Relaxed structures: P63/mmc MoTe2(0001) on I-42m Ag2BaGeS4(110)

7 cells of MoTe2(0001) on 2 of Ag2BaGeS4(110), with [1-100] along [1-1-1]; the film is strained by +4.2% and −3.0% in the plane and −0.2% along its normal. The learned potential PET-MAD placed the film on the substrate, for up to three pairs of terminations. DFT then relaxed up to 6 Å on each side of the interface, with the rest of the substrate held and the rest of the film rigid, and the same atoms of each slab alone.

The interface (20 Ag, 10 Ba, 10 Ge, 28 Mo, 40 S and 56 Te atoms), relaxed in r2SCAN+rVV10:
164
Lattice="6.2618 0 0 -2.2999 12.3105 0 0 0 64" pbc="T T F"
S 1.585 2.249 6.608
S 0.434 8.405 6.608
Ag 2.999 0.346 6.756
Ag 1.849 6.501 6.756
S 4.756 2.795 8.438
S 3.607 8.951 8.438
Ge 2.55 2.98 8.458
Ge 1.4 9.136 8.458
Ba -1.085 6.091 8.614
Ba -2.235 12.246 8.614
S 2.067 5.138 8.676
S 0.918 11.294 8.676
S 1.737 2.072 10.338
S 0.588 8.227 10.338
Ag 5.381 2.728 10.883
Ag 4.231 8.884 10.883
Ag 3.392 0.324 11.025
Ag 2.242 6.48 11.025
S 4.325 5.157 11.539
S 3.175 11.313 11.539
Ge 0 0 13.349
S 5.654 2.131 13.349
Ba 2.556 3.078 13.349
S 1.056 5.949 13.349
Ge -1.15 6.155 13.349
S 4.504 8.286 13.349
Ba 1.406 9.233 13.349
S -0.094 12.104 13.349
S 4.313 5.193 15.178
S 3.163 11.348 15.178
Ag 3.131 0 15.757
Ag -0.575 3.078 15.757
Ag 1.981 6.155 15.757
Ag -1.725 9.233 15.757
S 1.757 2.115 16.337
S 0.607 8.271 16.337
Ba 0 0 18.166
S 4.762 2.871 18.166
Ge 2.556 3.078 18.166
S 1.948 5.209 18.166
Ba -1.15 6.155 18.166
S 3.612 9.027 18.166
Ge 1.406 9.233 18.166
S 0.798 11.364 18.166
S 1.757 2.115 19.995
S 0.607 8.271 19.995
Ag 3.131 0 20.574
Ag -0.575 3.078 20.574
Ag 1.981 6.155 20.574
Ag -1.725 9.233 20.574
S 4.313 5.193 21.154
S 3.163 11.348 21.154
Ge 0 0 22.983
S 5.654 2.131 22.983
Ba 2.556 3.078 22.983
S 1.056 5.949 22.983
Ge -1.15 6.155 22.983
S 4.504 8.286 22.983
Ba 1.406 9.233 22.983
S -0.094 12.104 22.983
S 4.3 5.158 24.783
S 3.187 11.305 24.806
Ag 3.42 0.241 25.411
Ag 5.438 2.729 25.44
Ag 2.221 6.464 25.367
Ag 4.252 8.897 25.482
S 1.812 2.07 25.923
S 0.616 8.297 25.96
Ba -1.061 6.065 27.666
Ba -2.138 12.209 27.73
Ge 2.649 2.982 27.776
S 2.116 5.156 27.763
S 4.85 2.791 27.868
S 3.628 8.921 27.933
Ge 1.433 9.117 27.877
S 0.97 11.31 27.892
S 1.724 2.107 29.566
S 0.374 8.175 29.573
Ag 3.321 0.242 30.032
Ag 1.707 6.117 29.989
Te 4.309 0.003 32.607
Te 4.562 3.511 32.568
Te 1.575 5.282 32.606
Te 4.812 7.037 32.582
Te 1.828 8.814 32.61
Te -1.219 10.552 32.581
Te 1.291 1.731 32.668
Mo 0.132 0.001 34.405
Mo 3.393 1.81 34.389
Mo 0.353 3.552 34.381
Mo 3.656 5.301 34.371
Mo 0.632 7.088 34.366
Mo 3.891 8.831 34.386
Mo 0.84 10.583 34.382
Te 1.564 5.282 36.142
Te 1.303 1.76 36.167
Te 4.564 3.525 36.177
Te 4.823 7.03 36.157
Te 1.804 8.796 36.162
Te -1.214 10.54 36.187
Te 2.011 12.309 36.17
Te 0.131 0.06 39.659
Te 3.38 1.819 39.659
Te 0.368 3.578 39.659
Te 3.618 5.336 39.659
Te 0.606 7.095 39.659
Te 3.855 8.854 39.659
Te 0.843 10.612 39.659
Mo 4.313 0.03 41.449
Mo 1.301 1.789 41.449
Mo 4.551 3.548 41.449
Mo 1.539 5.306 41.449
Mo 4.788 7.065 41.449
Mo 1.776 8.823 41.449
Mo -1.236 10.582 41.449
Te 0.13 0.058 43.238
Te 3.38 1.817 43.238
Te 0.368 3.575 43.238
Te 3.617 5.334 43.238
Te 0.605 7.093 43.238
Te 3.854 8.851 43.238
Te 0.842 10.61 43.238
Te 4.314 0.025 46.763
Te 1.302 1.783 46.763
Te 4.551 3.542 46.763
Te 1.539 5.301 46.763
Te 4.789 7.059 46.763
Te 1.777 8.818 46.763
Te -1.235 10.576 46.763
Mo 0.13 0.052 48.552
Mo 3.38 1.811 48.552
Mo 0.367 3.569 48.552
Mo 3.617 5.328 48.552
Mo 0.605 7.087 48.552
Mo 3.855 8.845 48.552
Mo 0.842 10.604 48.552
Te 4.315 0.021 50.341
Te 1.303 1.779 50.341
Te 4.553 3.538 50.341
Te 1.541 5.297 50.341
Te 4.79 7.055 50.341
Te 1.778 8.814 50.341
Te -1.234 10.573 50.341
Te 0.15 0.051 53.821
Te 3.4 1.81 53.821
Te 0.387 3.568 53.821
Te 3.637 5.327 53.821
Te 0.625 7.086 53.821
Te 3.875 8.844 53.821
Te 0.862 10.603 53.821
Mo 4.331 0.022 55.607
Mo 1.319 1.781 55.607
Mo 4.569 3.54 55.607
Mo 1.557 5.298 55.607
Mo 4.806 7.057 55.607
Mo 1.794 8.816 55.607
Mo -1.218 10.574 55.607
Te 0.149 0.051 57.391
Te 3.398 1.81 57.391
Te 0.386 3.569 57.391
Te 3.636 5.327 57.391
Te 0.624 7.086 57.391
Te 3.873 8.845 57.391
Te 0.861 10.603 57.391

The strained slab of P63/mmc MoTe2(0001) alone (28 Mo and 56 Te atoms), relaxed in r2SCAN+rVV10:
84
Lattice="6.2618 0 0 -2.2999 12.3105 0 0 0 38.4" pbc="T T F"
Te 4.332 -0.001 6.806
Te 1.32 1.759 6.806
Te 4.57 3.517 6.806
Te 1.558 5.277 6.807
Te 4.808 7.035 6.807
Te 1.796 8.794 6.806
Te -1.217 10.553 6.806
Mo 0.147 0.032 8.589
Mo 3.396 1.791 8.59
Mo 0.384 3.55 8.59
Mo 3.634 5.308 8.59
Mo 0.622 7.067 8.59
Mo 3.871 8.826 8.589
Mo 0.859 10.584 8.589
Te 4.332 0.004 10.375
Te 1.319 1.763 10.375
Te 4.569 3.52 10.376
Te 1.557 5.28 10.375
Te 4.807 7.039 10.374
Te 1.795 8.797 10.374
Te -1.218 10.556 10.375
Te 0.152 0.051 13.862
Te 3.401 1.81 13.862
Te 0.389 3.568 13.862
Te 3.639 5.327 13.862
Te 0.627 7.086 13.862
Te 3.876 8.844 13.862
Te 0.864 10.603 13.862
Mo 4.334 0.021 15.652
Mo 1.322 1.78 15.652
Mo 4.572 3.538 15.652
Mo 1.56 5.297 15.652
Mo 4.809 7.056 15.652
Mo 1.797 8.814 15.652
Mo -1.215 10.573 15.652
Te 0.151 0.049 17.442
Te 3.401 1.808 17.442
Te 0.389 3.566 17.442
Te 3.638 5.325 17.442
Te 0.626 7.083 17.442
Te 3.876 8.842 17.442
Te 0.863 10.601 17.442
Te 4.335 0.015 20.966
Te 1.323 1.774 20.966
Te 4.572 3.533 20.966
Te 1.56 5.291 20.966
Te 4.81 7.05 20.966
Te 1.798 8.809 20.966
Te -1.214 10.567 20.966
Mo 0.151 0.043 22.756
Mo 3.401 1.802 22.756
Mo 0.388 3.56 22.756
Mo 3.638 5.319 22.756
Mo 0.626 7.077 22.756
Mo 3.876 8.836 22.756
Mo 0.863 10.595 22.756
Te 4.336 0.011 24.544
Te 1.324 1.77 24.544
Te 4.574 3.529 24.544
Te 1.562 5.287 24.544
Te 4.811 7.046 24.544
Te 1.799 8.805 24.544
Te -1.213 10.563 24.544
Te 0.171 0.042 28.024
Te 3.421 1.801 28.024
Te 0.408 3.559 28.024
Te 3.658 5.318 28.024
Te 0.646 7.077 28.024
Te 3.896 8.835 28.024
Te 0.883 10.594 28.024
Mo 4.352 0.013 29.81
Mo 1.34 1.772 29.81
Mo 4.59 3.53 29.81
Mo 1.577 5.289 29.81
Mo 4.827 7.048 29.81
Mo 1.815 8.806 29.81
Mo -1.197 10.565 29.81
Te 0.17 0.042 31.594
Te 3.419 1.801 31.594
Te 0.407 3.559 31.594
Te 3.657 5.318 31.594
Te 0.645 7.077 31.594
Te 3.894 8.835 31.594
Te 0.882 10.594 31.594
